Relaxed point defects in In2SiSe4 (I222)

Each is one defect in a periodic cell, named by the atoms that it adds and removes. Nearby atoms may have rearranged, and its site needn't be the most stable one. Unless it was free, the lattice is the bulk crystal's, which may come from another functional.

In in place of one Se atom (In17Se31Si8, charge +1), relaxed in r2SCAN+rVV10:
56
Lattice="0 0 -12.868 7.9735 -7.8505 -6.434 -7.9735 -7.8505 -6.434" pbc="T T T"
Se -0.823 -13.376 -23.805
Si 0.231 -11.799 -22.434
Se -1.207 -10.474 -21.24
Se 1.452 -12.961 -20.885
Si 4.036 -7.884 -19.316
In -0.068 -11.661 -19.23
Se 2.721 -6.565 -17.985
Se 5.371 -9.125 -17.942
In -6.478 -7.177 -17.866
Se -3.043 -8.915 -17.791
Se -1.343 -13.042 -17.451
Se 1.177 -10.348 -17.374
In 3.996 -11.759 -16.162
Si -0.058 -11.758 -16.055
In -4 -11.576 -16.129
In 4.029 -7.832 -16.117
In -4.521 -7.63 -15.908
In -3.892 -3.945 -15.873
Se 1.281 -13.152 -14.767
Se 1.338 -5.187 -14.669
Se -1.285 -2.608 -14.727
Se -1.301 -10.52 -14.565
Se 2.741 -9.147 -14.279
Se -2.688 -6.634 -14.283
Se 5.298 -6.508 -14.28
Se -5.185 -9.351 -14.001
In 0.05 -7.824 -13.005
In 0.123 -11.806 -12.851
Si 4.014 -7.819 -12.893
Si -3.887 -7.909 -12.808
In -7.885 -7.84 -12.839
In 0.05 -3.87 -12.841
Se 5.275 -9.138 -11.49
Se -5.193 -6.528 -11.488
Se 2.718 -6.484 -11.533
Se -2.524 -9.106 -11.394
Se 1.484 -10.559 -11.036
Se -1.254 -5.182 -11.04
Se 1.262 -2.49 -11
In -3.938 -11.772 -9.688
In 3.946 -7.816 -9.698
In -3.905 -7.802 -9.65
Si -0.029 -3.862 -9.618
Se 1.271 -5.198 -8.285
Se -1.323 -2.576 -8.238
Se -5.269 -9.347 -8.051
Se 5.325 -6.551 -7.853
Se 2.747 -9.179 -7.842
Se -2.933 -6.444 -7.695
In 7.857 -7.958 -7.351
Si -4.327 -7.886 -6.507
In -0.12 -7.786 -6.429
In -0.002 -3.901 -6.43
Se -1.23 -5.269 -4.577
Se 1.322 -2.611 -4.607
Si 0.062 -3.937 -3.241

In in place of one Se atom (In17Se31Si8, charge +3), relaxed in r2SCAN+rVV10:
56
Lattice="0 0 -12.868 7.9735 -7.8505 -6.434 -7.9735 -7.8505 -6.434" pbc="T T T"
Se -1.023 -13.302 -23.756
Si 0.225 -11.797 -22.456
Se -1.108 -10.391 -21.228
Se 1.444 -13.014 -20.962
Si -3.513 -8.314 -19.579
In -0.053 -11.725 -19.262
In -0.009 -15.69 -19.237
Si 4.05 -7.871 -19.221
In 0.192 -7.811 -19.116
Se 2.77 -6.503 -17.901
Se 5.394 -9.094 -17.837
In -7.057 -7.504 -17.75
Se -2.784 -8.939 -17.627
Se -1.433 -13.027 -17.495
Se 1.215 -10.462 -17.367
In 4.006 -11.708 -16.308
Si -0.118 -11.815 -16.08
In -4.688 -7.543 -16.141
In -4.057 -11.638 -16.018
In 4.004 -7.822 -16.013
In -3.836 -3.815 -15.889
Se 1.18 -13.288 -14.779
Se -1.148 -2.392 -14.748
Se -1.304 -10.546 -14.578
Se 1.399 -5.068 -14.616
Se -2.825 -6.623 -14.482
Se -5.34 -9.232 -14.196
Se 2.697 -9.147 -14.217
Se 5.251 -6.476 -14.192
In 0.01 -7.771 -13.111
Si -3.986 -7.873 -12.947
In 0.071 -11.854 -12.843
Si 3.956 -7.805 -12.822
In 0.002 -3.809 -12.842
Se -2.634 -9.113 -11.546
Se -5.231 -6.489 -11.543
Se 2.623 -6.5 -11.468
Se 5.234 -9.113 -11.419
Se 1.507 -10.635 -11.085
Se -1.292 -5.177 -11.078
Se 1.241 -2.526 -10.941
In -3.806 -11.786 -9.731
In -3.943 -7.788 -9.749
In 3.862 -7.82 -9.642
Si -0.088 -3.91 -9.584
Se 1.225 -5.244 -8.265
Se -1.377 -2.624 -8.206
Se -5.083 -9.341 -7.883
Se -2.657 -6.583 -7.777
Se 5.301 -6.523 -7.795
Se 2.762 -9.187 -7.721
In 7.73 -7.739 -7.447
In 0.025 -3.876 -6.406
Se 1.436 -2.566 -4.646
Se -1.16 -5.19 -4.495
Si 0.179 -3.836 -3.242

In in place of one Se atom (In17Se31Si8, charge +5), relaxed in r2SCAN+rVV10:
56
Lattice="0 0 -12.868 7.9735 -7.8505 -6.434 -7.9735 -7.8505 -6.434" pbc="T T T"
Si 0.071 -12.054 -22.549
Se -0.984 -10.43 -21.354
Se 1.169 -13.387 -20.998
Se -5.069 -9.687 -20.64
Si -3.665 -8.508 -19.434
In -0.04 -11.703 -19.292
In 7.813 -7.951 -19.312
Se 5.367 -9.188 -17.968
Se 2.763 -6.558 -17.98
Se 1.375 -10.4 -17.504
Se -2.803 -9.082 -17.518
Se -1.431 -12.787 -17.416
In 3.871 -11.866 -16.365
In -4.557 -7.447 -16.172
Si -0.015 -11.572 -16.093
In 3.95 -7.943 -16.134
Si 0.101 -3.966 -15.995
In -4.057 -11.587 -15.917
In -3.719 -3.908 -15.447
Se 1.052 -13.162 -14.707
Se -1.153 -10.14 -14.695
Se 1.338 -5.284 -14.567
Se -1.151 -2.55 -14.606
Se 5.409 -6.494 -14.429
Se -2.857 -6.669 -14.282
Se -5.644 -9.022 -14.185
Se 2.849 -9.144 -14.138
In 7.684 -8.007 -13.935
In -0.439 -11.816 -12.934
In 0.196 -7.793 -12.859
Si 4.194 -7.76 -12.885
Si -4.199 -7.769 -12.789
In 0.026 -3.987 -12.748
Se 5.841 -8.841 -11.667
Se 2.958 -6.486 -11.458
Se -2.892 -9.062 -11.414
Se -5.543 -6.499 -11.408
Se 1.582 -11.202 -11.226
Se -1.354 -13.286 -11.003
Se -1.282 -5.264 -10.909
Se 1.238 -2.533 -10.937
In -3.92 -11.786 -9.854
In 4.436 -7.729 -9.722
In -4.353 -7.884 -9.588
Si -0.008 -3.909 -9.576
Se 1.27 -5.199 -8.181
Se -1.377 -2.635 -8.156
Se 2.886 -9.035 -8.023
Se 5.537 -6.514 -7.71
Se -3.238 -6.513 -7.488
In 0.237 -7.8 -6.456
Si 4.091 -7.843 -6.488
In 0.001 -3.95 -6.294
In -5.722 -5.982 -5.598
Se 1.369 -2.658 -4.516
Se -1.263 -5.263 -4.438

In in place of one Se atom (In17Se31Si8, charge -1), relaxed in r2SCAN+rVV10:
56
Lattice="0 0 -12.868 7.9735 -7.8505 -6.434 -7.9735 -7.8505 -6.434" pbc="T T T"
Se 1.156 -12.994 -21.169
Se -1.441 -10.403 -21.043
In -0.084 -11.73 -19.272
Si -4.198 -7.992 -19.322
In -0.188 -7.878 -19.28
Si 4.042 -7.894 -19.305
Se 5.339 -9.2 -17.94
Se -2.808 -9.13 -17.863
Se 2.751 -6.592 -17.927
Se -1.393 -13.028 -17.459
Se 1.195 -10.393 -17.447
Si 0.002 -11.82 -16.08
In 4.067 -7.879 -16.093
In -4.039 -7.444 -16.098
In -3.875 -11.524 -15.955
Se 1.377 -13.27 -15.009
Se 1.24 -5.285 -14.725
Se -1.29 -2.618 -14.664
Se -1.094 -10.7 -14.431
Se 2.766 -9.209 -14.267
Se -5.215 -9.083 -14.272
Se 5.297 -6.553 -14.246
Se -2.572 -6.475 -14.129
In -0.029 -8.003 -12.918
In -7.907 -7.859 -12.908
Si 4.006 -7.868 -12.869
Si -3.916 -7.833 -12.882
In -0.018 -4.027 -12.845
In 0.516 -12.109 -12.717
Se -2.694 -9.179 -11.474
Se 5.272 -9.183 -11.468
Se -5.247 -6.529 -11.515
Se 2.732 -6.522 -11.514
Se 1.309 -2.639 -11.071
Se -1.435 -12.918 -11.023
Se -1.219 -5.309 -10.952
Se 1.125 -10.205 -10.892
In -4.024 -7.873 -9.664
In 4.011 -7.794 -9.668
In -4.006 -3.991 -9.747
In 3.775 -11.673 -9.588
Si -0.171 -11.626 -9.642
Si 0.053 -3.926 -9.631
Se -1.252 -2.591 -8.288
Se 1.332 -5.211 -8.228
Se -5.264 -9.407 -7.965
Se 2.727 -9.153 -7.843
Se -2.833 -6.57 -7.774
Se 5.359 -6.586 -7.805
In -0.017 -3.928 -6.437
In -5.696 -6.216 -5.15
Se -1.321 -5.211 -4.598
Se 1.265 -2.608 -4.607
In 3.963 -3.953 -3.276
Si -0.01 -3.925 -3.218
In 0.046 -0.162 -0.331

In in place of one Se atom (In17Se31Si8, charge -3), relaxed in r2SCAN+rVV10:
56
Lattice="0 0 -12.868 7.9735 -7.8505 -6.434 -7.9735 -7.8505 -6.434" pbc="T T T"
Se 1.236 -12.936 -21.191
Se -1.46 -10.446 -20.934
In -0.073 -7.953 -19.318
Si 4.078 -7.872 -19.283
In 0.007 -11.776 -19.249
Se 2.764 -6.489 -17.985
Se 5.292 -9.123 -17.784
Se -2.774 -8.986 -17.832
Se -1.278 -13.074 -17.42
Se 1.265 -10.413 -17.432
In 3.939 -7.757 -16.053
Si -0.363 -4.038 -16.134
Si 0.129 -11.865 -16.033
In -4.487 -7.732 -16.041
In 3.821 -3.897 -15.992
In -3.77 -11.636 -15.892
Se -2.128 -3.066 -15.084
Se 1.51 -13.298 -15.01
Se 0.99 -5.086 -14.647
Se -0.978 -10.735 -14.395
Se -2.649 -6.748 -14.3
Se 2.594 -9.045 -14.246
Se 5.2 -6.441 -14.216
Se -5.239 -9.362 -14.042
In -0.202 -3.23 -13.011
Si -3.881 -7.962 -12.87
In -7.835 -7.898 -12.913
Si 3.917 -7.779 -12.866
In -0.102 -7.712 -12.794
In 0.506 -12.138 -12.641
In 0.19 -0.418 -12.599
Se 5.222 -9.212 -11.617
Se -5.185 -6.551 -11.573
Se -2.634 -9.213 -11.413
Se 2.79 -6.504 -11.348
Se -1.151 -4.998 -11.161
Se -1.528 -12.837 -10.94
Se 1.722 -2.672 -10.857
Se 1.069 -10.134 -10.82
In 3.874 -11.825 -10.502
In -4.004 -7.852 -9.686
In -3.869 -4.008 -9.698
Si 0.205 -3.878 -9.715
Si -0.19 -11.598 -9.595
In 4.138 -7.938 -9.622
Se 1.33 -5.303 -8.282
Se -1.124 -2.556 -8.329
Se -2.561 -6.579 -7.966
Se -5.173 -9.235 -7.861
Se 2.784 -9.175 -7.775
Se 5.523 -6.725 -7.779
Si -3.985 -7.749 -6.482
In 0.057 -3.951 -6.487
In -5.748 -6.266 -5.195
Se -1.299 -5.433 -4.836
Se 0.986 -2.581 -4.495

In in place of one Se atom (In17Se31Si8, charge +2, atomic moments summing to 0.6 μB), relaxed in r2SCAN+rVV10:
56
Lattice="0 0 -12.868 7.9735 -7.8505 -6.434 -7.9735 -7.8505 -6.434" pbc="T T T"
Se -0.846 -13.396 -23.788
Si 0.248 -11.819 -22.447
Se -1.167 -10.481 -21.242
Se 1.495 -13.002 -20.935
Si -4.187 -8.03 -19.366
In -0.03 -11.712 -19.256
Si 4.027 -7.89 -19.293
In -0.049 -7.806 -19.234
Se 2.722 -6.55 -17.974
Se 5.359 -9.134 -17.924
In -6.624 -7.37 -17.874
Se -2.946 -9.012 -17.756
Se -1.376 -13.037 -17.483
Se 1.198 -10.398 -17.38
In 3.979 -11.723 -16.183
Si -0.083 -11.783 -16.075
In -4.005 -11.63 -16.068
In 4.015 -7.83 -16.1
In -4.439 -7.63 -15.995
In -3.89 -3.846 -15.871
Se 1.231 -13.226 -14.791
Se -1.238 -2.498 -14.735
Se -1.289 -10.532 -14.569
Se 1.337 -5.145 -14.647
Se 2.705 -9.128 -14.27
Se -2.683 -6.603 -14.328
Se 5.287 -6.502 -14.272
Se -5.212 -9.269 -14.073
In 0.04 -7.803 -12.981
In 0.108 -11.85 -12.851
Si 3.997 -7.808 -12.888
Si -3.898 -7.86 -12.837
In -7.906 -7.834 -12.829
In 0.027 -3.827 -12.839
Se 5.26 -9.128 -11.484
Se -5.195 -6.484 -11.498
Se 2.703 -6.469 -11.526
Se -2.561 -9.072 -11.41
Se 1.496 -10.594 -11.066
Se -1.267 -5.151 -11.041
Se 1.276 -2.498 -10.977
In -3.902 -11.799 -9.702
In -3.939 -7.772 -9.651
In 3.928 -7.808 -9.699
Si -0.049 -3.854 -9.594
Se 1.243 -5.203 -8.271
Se -1.336 -2.56 -8.224
Se -5.235 -9.379 -8.024
Se 2.727 -9.157 -7.833
Se 5.336 -6.559 -7.831
Se -2.966 -6.46 -7.624
In 7.813 -7.867 -7.412
In -0.012 -3.886 -6.418
Se 1.362 -2.595 -4.624
Se -1.22 -5.231 -4.542
Si 0.096 -3.891 -3.241

In in place of one Se atom (In17Se31Si8, charge +4, atomic moments summing to 0.7 μB), relaxed in r2SCAN+rVV10:
56
Lattice="0 0 -12.868 7.9735 -7.8505 -6.434 -7.9735 -7.8505 -6.434" pbc="T T T"
Si 0.127 -12.005 -22.579
Se -0.964 -10.401 -21.378
Se 1.288 -13.278 -21.075
Se -5.066 -9.636 -20.682
Si -3.651 -8.452 -19.494
In 0.025 -11.72 -19.351
In 7.795 -7.979 -19.3
Si 4.065 -7.854 -19.275
Se 5.38 -9.173 -17.904
Se 2.767 -6.554 -17.898
Se -2.77 -9.058 -17.598
Se -1.385 -12.869 -17.51
Se 1.358 -10.413 -17.505
In 3.896 -11.815 -16.361
In -4.464 -7.407 -16.188
Si -0.028 -11.636 -16.141
In -4.074 -11.591 -15.997
In 4.06 -7.861 -16.041
Si 0.103 -3.924 -16.008
In -3.725 -3.82 -15.632
Se -1.211 -10.219 -14.759
Se 1.016 -13.221 -14.733
Se 1.36 -5.227 -14.584
Se -1.161 -2.538 -14.602
Se -5.422 -9.078 -14.31
Se -2.787 -6.564 -14.301
Se 2.773 -9.133 -14.198
Se 5.387 -6.523 -14.229
In -0.494 -11.865 -12.971
In 0.137 -7.777 -12.956
Si -4.094 -7.807 -12.881
Si 4.073 -7.821 -12.82
In 0.029 -3.981 -12.746
Se 5.447 -9.099 -11.476
Se -5.498 -6.547 -11.514
Se -2.803 -9.054 -11.441
Se 2.808 -6.492 -11.441
Se 1.559 -11.148 -11.334
Se -1.323 -13.286 -10.97
Se -1.269 -5.258 -10.906
Se 1.224 -2.513 -10.944
In -3.881 -11.803 -9.818
In -4.303 -7.874 -9.656
In 4.158 -7.772 -9.649
Si -0.022 -3.879 -9.552
Se 1.306 -5.175 -8.191
Se -1.36 -2.634 -8.133
Se 2.795 -9.111 -7.846
Se 5.454 -6.568 -7.724
Se -3.177 -6.489 -7.578
In -0.113 -0.146 -6.836
In 0.248 -7.79 -6.45
In -0.02 -3.958 -6.32
In -5.726 -5.955 -5.609
Se 1.35 -2.624 -4.556
Se -1.231 -5.268 -4.438

In in place of one Se atom (In17Se31Si8, charge -2, atomic moments summing to 0.6 μB), relaxed in r2SCAN+rVV10:
56
Lattice="0 0 -12.868 7.9735 -7.8505 -6.434 -7.9735 -7.8505 -6.434" pbc="T T T"
Se 1.272 -12.948 -21.175
Se -1.424 -10.457 -20.957
In -0.095 -7.945 -19.297
Si 4.075 -7.87 -19.286
In 0.029 -11.769 -19.243
Se 2.771 -6.503 -17.974
In -5.73 -6.27 -17.992
Se 5.331 -9.12 -17.818
Se -2.767 -9.042 -17.84
Se -1.243 -13.093 -17.414
Se 1.26 -10.388 -17.421
In 3.994 -7.753 -16.057
Si -0.298 -4.01 -16.127
Si 0.106 -11.824 -16.029
In -3.784 -11.619 -16.032
In -4.403 -7.743 -16.027
Se -2.007 -2.992 -15.003
Se 1.505 -13.217 -14.928
Se 1.036 -5.074 -14.629
Se -1.055 -10.718 -14.419
Se 2.634 -9.062 -14.271
Se -2.655 -6.724 -14.255
Se 5.217 -6.447 -14.195
Se -5.236 -9.372 -14.055
Si -3.903 -7.967 -12.853
In -7.828 -7.885 -12.93
Si 3.924 -7.793 -12.863
In -0.191 -3.379 -12.947
In -0.098 -7.775 -12.843
In 0.074 -0.285 -12.822
In 0.464 -12.132 -12.664
Se 5.222 -9.218 -11.585
Se -5.213 -6.566 -11.545
Se -2.638 -9.214 -11.403
Se 2.763 -6.51 -11.369
Se -1.192 -5.07 -11.129
Se -1.489 -12.882 -10.945
Se 1.096 -10.189 -10.87
Se 1.562 -2.653 -10.948
In 3.864 -11.794 -10.402
In -3.993 -7.849 -9.665
In -3.877 -3.977 -9.714
Si 0.139 -3.9 -9.69
Si -0.152 -11.634 -9.59
In 4.12 -7.899 -9.629
Se 1.327 -5.284 -8.288
Se -1.17 -2.576 -8.309
Se -5.195 -9.273 -7.883
Se -2.604 -6.58 -7.909
Se 2.792 -9.171 -7.79
Se 5.494 -6.674 -7.783
Si -4.028 -7.806 -6.466
In 0.064 -3.946 -6.475
Se -1.295 -5.401 -4.79
Se 1.032 -2.569 -4.507
In 3.863 -3.873 -3.19

Si in place of one In atom (In15Se32Si9, charge +3), relaxed in r2SCAN+rVV10:
56
Lattice="0 0 -12.868 7.9735 -7.8505 -6.434 -7.9735 -7.8505 -6.434" pbc="T T T"
Se 1.223 -13.102 -21.211
Se -1.264 -10.466 -21.225
In -0.028 -11.784 -19.303
Si -3.988 -7.874 -19.317
In -0.001 -7.866 -19.312
Si 3.987 -7.867 -19.29
Se -2.728 -9.241 -17.953
Se 2.686 -6.523 -17.951
Se -5.288 -6.574 -17.932
Se 5.317 -9.104 -17.847
Se -1.252 -13.104 -17.371
Se 1.243 -10.465 -17.404
In -4.048 -7.947 -16.113
In 3.936 -7.772 -16.06
Si 0 -11.77 -15.983
In -3.841 -4.066 -15.923
In 3.837 -3.804 -15.889
Se 1.3 -5.249 -14.704
Se -1.298 -2.627 -14.71
Se 1.233 -12.973 -14.412
Se -1.227 -10.562 -14.41
Se -2.663 -6.616 -14.328
Se -5.297 -9.195 -14.223
Se 2.694 -9.148 -14.246
Se 5.253 -6.484 -14.212
Si 0.002 -11.772 -12.871
Si -3.992 -7.853 -12.888
Si 3.989 -7.854 -12.855
In 7.968 -7.853 -12.852
In -0.004 -7.838 -12.867
In -0.006 -3.942 -12.873
In 0.002 -0.048 -12.872
Se 5.289 -9.189 -11.505
Se -2.704 -9.145 -11.486
Se -5.251 -6.468 -11.538
Se 2.657 -6.607 -11.42
Se -1.232 -12.987 -11.339
Se 1.233 -10.583 -11.324
Se -1.29 -5.259 -11.034
Se 1.304 -2.635 -11.042
In 3.836 -4.075 -9.87
In -3.84 -3.812 -9.874
Si -0.011 -11.786 -9.757
In -3.959 -7.768 -9.681
In 4.013 -7.956 -9.622
Si 0.003 -3.94 -9.644
Se 1.296 -5.251 -8.263
Se -1.291 -2.611 -8.283
Se -5.315 -9.12 -7.887
Se 2.724 -9.252 -7.764
Se 5.275 -6.575 -7.825
Se -2.684 -6.539 -7.796
In -0.012 -3.93 -6.438
Se -1.287 -5.266 -4.598
Se 1.291 -2.616 -4.605
Si 0.003 -3.938 -3.23

Si in place of one In atom (In15Se32Si9, charge -1), relaxed in r2SCAN+rVV10:
56
Lattice="0 0 -12.868 7.9735 -7.8505 -6.434 -7.9735 -7.8505 -6.434" pbc="T T T"
Se 1.169 -13.253 -21.178
Se -1.176 -10.467 -21.16
In -0.019 -11.887 -19.307
In 0.008 -7.911 -19.298
Se -2.723 -9.183 -17.96
Se 5.33 -9.1 -17.914
Se -5.232 -6.511 -17.86
Se 2.719 -6.492 -17.932
Se 1.18 -10.492 -17.464
Se -1.197 -13.252 -17.424
In 3.962 -11.781 -16.064
In -3.951 -7.908 -16.062
In 3.97 -7.84 -16.104
Si -0.157 -11.728 -16.031
In -3.961 -4.017 -15.871
Se -1.676 -10.555 -14.871
Se 1.286 -5.238 -14.704
Se -1.212 -2.546 -14.695
Se 1.136 -12.689 -14.394
Se 2.74 -9.222 -14.294
Se 5.285 -6.571 -14.261
Se -5.259 -9.224 -14.235
Se -2.672 -6.619 -14.204
In 0.007 -15.437 -12.869
Si 0.002 -11.11 -12.876
In 0.014 -8.171 -12.872
Si 4.001 -7.901 -12.888
In -0.001 -3.938 -12.865
Si -3.999 -7.899 -12.842
Se 5.26 -9.217 -11.487
Se -5.282 -6.555 -11.48
Se 2.68 -6.608 -11.529
Se -2.738 -9.203 -11.425
Se -1.144 -12.677 -11.35
Se -1.271 -5.254 -11.019
Se 1.223 -2.557 -11.038
Se 1.7 -10.574 -10.87
In 3.964 -4.018 -9.83
In -3.922 -11.778 -9.694
Si 0.161 -11.721 -9.714
In 3.941 -7.909 -9.667
Si -0.003 -3.913 -9.653
In -3.986 -7.83 -9.626
Se 1.305 -5.222 -8.284
Se -1.297 -2.623 -8.255
Se 5.23 -6.519 -7.874
Se 2.726 -9.19 -7.763
Se -5.322 -9.103 -7.808
Se -2.719 -6.496 -7.802
Si -4.007 -7.822 -6.422
Si 4.011 -7.824 -6.436
In -0.014 -3.98 -6.43
In 0.002 -0.08 -6.427
Se -1.304 -5.229 -4.562
Se 1.295 -2.63 -4.622
Si 0.012 -3.909 -3.208

Si in place of one In atom (In15Se32Si9, charge -3), relaxed in r2SCAN+rVV10:
56
Lattice="0 0 -12.868 7.9735 -7.8505 -6.434 -7.9735 -7.8505 -6.434" pbc="T T T"
Si -0.098 -11.817 -22.507
Se 1.207 -13.152 -21.141
Se -1.362 -10.538 -21.088
In -0.031 -11.824 -19.283
Si -3.936 -7.906 -19.235
In 0.202 -7.881 -19.179
Se 5.751 -9.112 -18.497
Se -5.411 -6.698 -17.953
Se -2.665 -9.125 -17.761
Se 2.814 -6.8 -17.841
Se 1.325 -10.506 -17.511
Se -1.27 -13.079 -17.394
Si -0.065 -3.966 -16.073
Si 0.066 -11.759 -16.048
In 4.163 -8.674 -16.039
In -4.144 -7.875 -16.012
In 3.969 -4.273 -16.041
In -3.941 -11.766 -15.882
Se 1.362 -13.043 -14.671
Se -1.185 -10.397 -14.687
Se 1.179 -5.047 -14.513
Se 5.181 -6.597 -14.303
Se -2.82 -6.464 -14.244
Se -5.26 -9.167 -14.065
Se 2.168 -8.869 -14.07
Si 3.713 -7.689 -12.954
In 0.034 -11.784 -12.851
In 7.696 -7.882 -12.811
Si -3.964 -7.805 -12.766
In -0.085 -7.429 -12.768
In 0.272 -3.18 -12.776
Se 4.972 -9.108 -11.625
Se 2.668 -6.246 -11.468
Se -2.627 -9.112 -11.436
Se -5.229 -6.513 -11.354
Se -1.279 -13.146 -11.071
Se -1.145 -4.898 -11.092
Se 1.148 -10.405 -10.957
Se 1.606 -2.5 -10.583
In 3.729 -11.911 -9.913
In 3.84 -7.767 -9.732
In -3.828 -3.947 -9.684
In -3.909 -7.877 -9.571
Si 0.141 -3.86 -9.543
Se 1.295 -5.345 -8.194
Se -1.219 -2.64 -8.107
Se 5.193 -6.445 -7.963
Se 2.724 -9.179 -7.87
Se -5.035 -9.325 -7.774
Se -2.68 -6.524 -7.725
Si 4.083 -7.843 -6.517
In 0.07 -4.028 -6.346
Se -1.155 -5.461 -4.568
Se 1.316 -2.681 -4.538
Se -1.744 -2.692 -2.369
Si -0.619 -0.997 -0.997

Si in place of one In atom (In15Se32Si9, charge -2, atomic moments summing to 0.6 μB), relaxed in r2SCAN+rVV10:
56
Lattice="0 0 -12.868 7.9735 -7.8505 -6.434 -7.9735 -7.8505 -6.434" pbc="T T T"
Si -0.093 -11.814 -22.525
Se 1.212 -13.148 -21.162
Se -1.371 -10.553 -21.097
In -0.03 -11.847 -19.298
Si -3.97 -7.896 -19.229
In 0.093 -7.904 -19.227
Se 5.617 -9.152 -18.371
Se -5.413 -6.703 -17.907
Se -2.68 -9.143 -17.788
Se 2.787 -6.777 -17.844
Se 1.312 -10.499 -17.538
Se -1.257 -13.096 -17.396
Si 0.074 -11.758 -16.063
In 4.016 -8.508 -16.105
In 3.985 -4.202 -16.053
In -4.075 -7.859 -15.999
Si -0.095 -3.939 -16.049
In -3.912 -11.764 -15.853
Se 1.385 -13.031 -14.687
Se -1.173 -10.392 -14.701
Se 1.175 -5.043 -14.52
Se 5.206 -6.695 -14.419
Se -2.781 -6.429 -14.228
Se -5.222 -9.144 -14.057
Se 2.242 -8.933 -14.13
Si -0.653 -1.052 -13.704
Si 3.779 -7.734 -12.973
In 0.043 -11.78 -12.864
In 7.802 -7.925 -12.805
Si -3.928 -7.774 -12.76
In -0.051 -7.431 -12.785
In 0.295 -3.242 -12.728
Se 5.02 -9.122 -11.618
Se 2.727 -6.261 -11.536
Se -2.575 -9.072 -11.433
Se -5.203 -6.494 -11.341
Se -1.287 -13.135 -11.089
Se -1.151 -4.938 -11.074
Se 1.155 -10.395 -10.967
Se 1.619 -2.531 -10.557
In 3.728 -11.902 -9.936
In 3.863 -7.765 -9.745
In -3.836 -3.933 -9.72
In -3.887 -7.879 -9.564
Si 0.141 -3.885 -9.528
Se 1.279 -5.363 -8.17
Se -1.227 -2.652 -8.12
Se 2.697 -9.161 -7.892
Se 5.202 -6.469 -7.936
Se -5.093 -9.286 -7.785
Se -2.702 -6.504 -7.707
Si 4.041 -7.852 -6.531
In 0.032 -4.042 -6.337
Se -1.203 -5.428 -4.537
Se 1.277 -2.669 -4.54
Se -1.755 -2.647 -2.305

Si in place of one Se atom (In16Se31Si9, charge +2), relaxed in r2SCAN+rVV10:
56
Lattice="0 0 -12.868 7.9735 -7.8505 -6.434 -7.9735 -7.8505 -6.434" pbc="T T T"
Si 0.134 -11.802 -22.477
In 3.995 -11.605 -22.27
Se -1.201 -10.465 -21.162
Se 1.422 -13.037 -21.024
In -0.007 -11.753 -19.258
Si -4.321 -8.306 -19.293
Si 3.972 -7.925 -19.273
In -0.286 -7.805 -19.025
Si -6.308 -8.049 -18.02
Se 2.677 -6.596 -17.95
Se 5.304 -9.198 -17.928
Se -2.937 -9.074 -17.644
Se -1.373 -13.064 -17.463
Se 1.27 -10.506 -17.359
Si -0.059 -11.84 -16.054
In 4.038 -7.818 -16.09
In -3.847 -11.622 -15.959
In -4.645 -7.714 -15.947
Se 1.248 -5.191 -14.769
Se 1.192 -13.299 -14.697
Se -1.178 -2.356 -14.745
Se -1.234 -10.507 -14.593
Se -2.817 -6.593 -14.412
Se 5.318 -6.492 -14.279
Se 2.754 -9.137 -14.248
Se -5.185 -9.333 -13.969
In 0.104 -7.803 -13.017
In -0.006 -3.86 -12.967
Si 4.034 -7.79 -12.882
In 0.052 -11.845 -12.797
In -7.842 -7.788 -12.768
Si -3.878 -7.843 -12.806
Se 5.299 -9.106 -11.481
Se 2.744 -6.451 -11.518
Se -2.464 -8.972 -11.394
Se -5.164 -6.486 -11.442
Se 1.513 -2.595 -11.189
Se -1.209 -5.074 -11.06
Se 1.428 -10.542 -11.039
Se -1.072 -13.243 -10.937
In -3.768 -11.826 -9.829
In 4.014 -7.762 -9.691
In -3.95 -3.888 -9.684
In -3.928 -7.815 -9.582
Si 0.023 -3.777 -9.637
Se 1.243 -5.157 -8.312
Se -1.188 -2.367 -8.348
Se -5.138 -9.605 -8.119
Se 2.672 -9.073 -7.892
Se 5.397 -6.589 -7.715
Se -3.216 -6.548 -7.424
In 7.841 -7.772 -7.164
In -0.001 -3.785 -6.487
Se 1.381 -2.551 -4.675
Se -1.321 -5.047 -4.629
Si 0.077 -3.81 -3.306

Si in place of one Se atom (In16Se31Si9, charge -2), relaxed in r2SCAN+rVV10:
56
Lattice="0 0 -12.868 7.9735 -7.8505 -6.434 -7.9735 -7.8505 -6.434" pbc="T T T"
Se 1.204 -12.985 -21.075
Se -1.427 -10.431 -21.037
Si 3.995 -7.829 -19.273
In 0.022 -15.673 -19.246
In -0.058 -11.698 -19.226
In -0.218 -7.845 -19.192
In -7.68 -7.908 -19.053
Se 5.311 -9.121 -17.894
Se -2.885 -8.935 -17.879
Se 2.707 -6.538 -17.863
Se -1.32 -13.059 -17.414
Se 1.15 -10.354 -17.366
In -4.544 -7.597 -16.184
In 3.959 -3.966 -16.098
Si 0.045 -11.847 -15.993
In 3.986 -7.897 -16.049
In -3.787 -11.615 -15.865
Se 1.48 -13.277 -14.981
Se 1.229 -5.307 -14.781
Se -1.258 -2.602 -14.711
Se -2.736 -6.667 -14.398
Se -1.069 -10.853 -14.297
Se -5.372 -9.203 -14.253
Se 2.74 -9.243 -14.202
Se 5.235 -6.554 -14.211
In -0.096 -8.116 -12.984
Si -3.982 -7.902 -12.978
In 0.013 -3.97 -12.926
Si 3.963 -7.869 -12.818
In 0.709 -12.348 -12.6
Se -2.754 -9.255 -11.573
Se -5.225 -6.546 -11.579
Se 2.672 -6.561 -11.46
Se 5.246 -9.178 -11.435
Se -1.227 -5.278 -11.066
Se 1.383 -2.701 -11.101
Se -1.361 -13.025 -10.962
Se 1.144 -10.302 -10.907
In 3.879 -11.846 -9.909
In -3.987 -7.902 -9.734
In -3.945 -3.997 -9.742
Si 0.048 -3.946 -9.696
Si -0.133 -11.69 -9.595
In 3.936 -7.863 -9.598
Se -1.23 -2.581 -8.35
Se 1.306 -5.242 -8.283
Se -2.665 -6.534 -7.984
Se -5.271 -9.141 -7.871
Se 5.262 -6.532 -7.806
Se 2.7 -9.166 -7.732
Si -4.099 -7.634 -6.483
In 0.003 -3.909 -6.485
Si -5.307 -6.096 -5.22
Se -1.337 -5.183 -4.667
Se 1.275 -2.617 -4.633
Si -0.028 -3.919 -3.247
